Relaxed structures from a DFT study of the gas-phase reaction HfCl4 + Si(CH3)(OSiH3)3 → Hf(CH3)Cl3 + SiCl(OSiH3)3; second reactant: a molecular model of a methyl, surface modeled: a low-k organosilicate

They can include metastable forms and fragments. Learned potentials proposed many of the starting structures.

The reactants' complex (1 C, 4 Cl, 12 H, 1 Hf, 3 O and 4 Si atoms, singlet), relaxed in ωB97X-D3(BJ):
25
pbc="F F F"
Hf 0.355 2.324 1.81
Cl -0.196 0.796 3.52
Cl -1.12 3.654 0.525
Cl 2.415 1.914 0.77
Cl 1.047 4.046 3.225
C 0.505 1.245 -2.196
H 1.266 1.966 -1.868
H -0.425 1.792 -2.415
H 0.853 0.767 -3.125
Si 0.185 -0.034 -0.925
O -0.994 -1.048 -1.417
Si -1.246 -2.674 -1.264
H -0.556 -3.388 -2.365
H -2.707 -2.907 -1.335
H -0.722 -3.143 0.044
O -0.507 0.676 0.453
Si -2.173 0.437 0.724
H -2.914 0.807 -0.497
H -2.385 -0.976 1.101
H -2.535 1.329 1.84
O 1.47 -0.9 -0.497
Si 2.397 -1.523 0.716
H 1.848 -1.111 2.028
H 3.79 -1.05 0.553
H 2.351 -3.001 0.595
